Relaxed structures: Pnma IrGe(001) on Cmc21 Bi2SiO5(100)

3 cells of IrGe(001) on 2 of Bi2SiO5(100), with [100] along [010]; the film is strained by −0.3% and −1.7% in the plane and +1.1% along its normal. The learned potential PET-MAD placed the film on the substrate, for up to three pairs of terminations. DFT then relaxed up to 6 Å on each side of the interface, with the rest of the substrate held and the rest of the film rigid, and the same atoms of each slab alone.

The interface (24 Bi, 24 Ge, 24 Ir, 60 O and 12 Si atoms), relaxed in r2SCAN+rVV10:
144
Lattice="0 5.467 0 -10.6202 0 0 0 0 50.4" pbc="T T F"
O -6.288 0.545 7.426
O -0.978 0.545 7.426
O -8.944 4.925 7.427
O -3.634 4.925 7.427
Bi -8.044 0.997 8.415
Bi -2.734 0.997 8.415
Bi -5.391 4.471 8.413
Bi -0.081 4.471 8.413
O -10.123 0.622 9.851
O -4.813 0.622 9.851
O -7.466 4.851 9.853
O -2.156 4.851 9.853
O -6.48 2.574 10.757
O -1.17 2.574 10.757
O -9.137 2.9 10.757
O -3.826 2.9 10.757
Si -10.352 1.761 10.969
Si -5.041 1.761 10.969
Si -7.697 3.71 10.969
Si -2.386 3.71 10.969
O -10.281 1.185 12.475
O -4.971 1.185 12.475
O -7.626 4.289 12.473
O -2.316 4.289 12.473
Bi -7.944 1.211 13.488
Bi -2.634 1.211 13.488
Bi -10.599 4.256 13.488
Bi -5.289 4.256 13.488
O -6.515 0.052 14.77
O -1.204 0.052 14.77
O -9.17 2.681 14.782
O -3.86 2.681 14.782
O -6.515 2.786 14.782
O -1.204 2.786 14.782
O -9.17 5.415 14.77
O -3.86 5.415 14.77
Bi -10.599 1.523 16.065
Bi -5.289 1.523 16.065
Bi -7.944 3.944 16.065
Bi -2.634 3.944 16.065
O -7.573 1.783 17.171
O -2.263 1.783 17.171
O -10.228 3.684 17.171
O -4.918 3.684 17.171
O -9.098 0.13 18.56
O -3.788 0.13 18.56
Si -7.682 0.979 18.56
Si -2.372 0.979 18.56
Si -10.337 4.488 18.56
Si -5.027 4.488 18.56
O -6.443 5.337 18.56
O -1.133 5.337 18.56
O -7.573 1.783 19.949
O -2.263 1.783 19.949
O -10.228 3.684 19.949
O -4.918 3.684 19.949
Bi -10.599 1.523 21.055
Bi -5.289 1.523 21.055
Bi -7.944 3.944 21.055
Bi -2.634 3.944 21.055
O -6.515 0.052 22.349
O -1.204 0.052 22.349
O -9.17 2.681 22.338
O -3.86 2.681 22.338
O -6.515 2.786 22.338
O -1.204 2.786 22.338
O -9.17 5.415 22.349
O -3.86 5.415 22.349
Bi -7.944 1.211 23.632
Bi -2.634 1.211 23.632
Bi -10.599 4.256 23.632
Bi -5.289 4.256 23.632
O -10.257 1.075 24.564
O -5.005 0.988 24.667
O -7.629 4.266 24.79
O -2.155 4.674 24.92
O -3.761 2.867 25.937
Si -10.367 1.644 26.068
Si -4.977 1.737 26.096
O -1.133 2.573 26.149
Si -7.688 3.521 26.223
Si -2.357 3.676 26.15
O -6.397 2.495 26.349
O -9.051 2.589 26.341
O -10.515 0.525 27.209
O -4.524 0.822 27.346
O -7.648 4.478 27.52
O -2.43 4.3 27.658
Bi -2.534 0.865 28.126
Bi -8.833 0.161 28.795
O -0.526 0.302 29.901
O -6.803 0.485 29.881
Bi -0.755 3.585 29.857
O -3.527 0.294 29.951
Bi -5.293 4.388 30.015
O -9.245 3.756 30.076
Ge -0.125 0.902 31.612
Ge -7.06 1.191 31.557
Ge -3.481 1.211 31.585
Ir -8.969 2.752 32.049
Ir -1.635 2.752 32.249
Ir -5.317 2.778 32.277
Ir -5.26 0.002 32.78
Ir -8.816 0.078 32.84
Ir -1.887 0.019 33.028
Ge -7.16 3.843 33.534
Ge -3.517 3.793 33.62
Ge -10.587 3.92 33.615
Ge -8.881 1.788 34.549
Ge -5.357 1.688 34.615
Ge -1.789 1.755 34.693
Ir -10.618 0.091 35.441
Ir -7.132 0.061 35.408
Ir -3.591 0.057 35.452
Ir -10.618 2.83 35.948
Ir -7.116 2.811 35.9
Ir -3.602 2.802 35.933
Ge -8.882 4.495 36.782
Ge -5.342 4.495 36.782
Ge -1.802 4.495 36.782
Ge -7.113 1.121 37.748
Ge -3.573 1.121 37.748
Ge -0.033 1.121 37.748
Ir -8.883 2.811 38.603
Ir -5.343 2.811 38.603
Ir -1.803 2.811 38.603
Ir -8.884 0.073 39.109
Ir -5.344 0.073 39.109
Ir -1.804 0.073 39.109
Ge -7.113 3.882 39.956
Ge -3.573 3.882 39.956
Ge -0.033 3.882 39.956
Ge -8.883 1.74 40.911
Ge -5.343 1.74 40.911
Ge -1.802 1.74 40.911
Ir -7.112 0.113 41.767
Ir -3.572 0.113 41.767
Ir -0.032 0.113 41.767
Ir -7.114 2.814 42.205
Ir -3.574 2.814 42.205
Ir -0.034 2.814 42.205
Ge -8.881 4.433 42.937
Ge -5.341 4.433 42.937
Ge -1.801 4.433 42.937

The strained slab of Pnma IrGe(001) alone (24 Ge and 24 Ir atoms), relaxed in r2SCAN+rVV10:
48
Lattice="0 5.467 0 -10.6202 0 0 0 0 25.6" pbc="T T F"
Ge -10.594 1.337 7.196
Ge -7.17 1.336 7.183
Ge -3.578 0.991 7.486
Ir -5.273 2.766 8.024
Ir -1.877 2.757 8.02
Ir -8.88 2.87 8
Ir -8.876 0.023 8.427
Ir -5.577 0.012 8.408
Ir -1.578 0.007 8.402
Ge -3.572 4.02 9.227
Ge -7.108 3.82 9.333
Ge -0.039 3.821 9.326
Ge -8.883 1.726 10.249
Ge -5.337 1.726 10.255
Ge -1.807 1.722 10.251
Ir -7.107 0.085 11.107
Ir -3.573 0.077 11.104
Ir -0.037 0.082 11.104
Ir -7.113 2.818 11.609
Ir -3.57 2.804 11.601
Ir -0.035 2.816 11.605
Ge -8.882 4.489 12.455
Ge -5.342 4.489 12.455
Ge -1.802 4.489 12.455
Ge -7.113 1.115 13.421
Ge -3.573 1.115 13.421
Ge -0.033 1.115 13.421
Ir -8.883 2.806 14.276
Ir -5.343 2.806 14.276
Ir -1.803 2.806 14.276
Ir -8.884 0.068 14.782
Ir -5.344 0.068 14.782
Ir -1.804 0.068 14.782
Ge -7.113 3.877 15.629
Ge -3.573 3.877 15.629
Ge -0.033 3.877 15.629
Ge -8.883 1.735 16.584
Ge -5.343 1.735 16.584
Ge -1.802 1.735 16.584
Ir -7.112 0.107 17.44
Ir -3.572 0.107 17.44
Ir -0.032 0.107 17.44
Ir -7.114 2.808 17.878
Ir -3.574 2.808 17.878
Ir -0.034 2.808 17.878
Ge -8.881 4.428 18.61
Ge -5.341 4.428 18.61
Ge -1.801 4.428 18.61
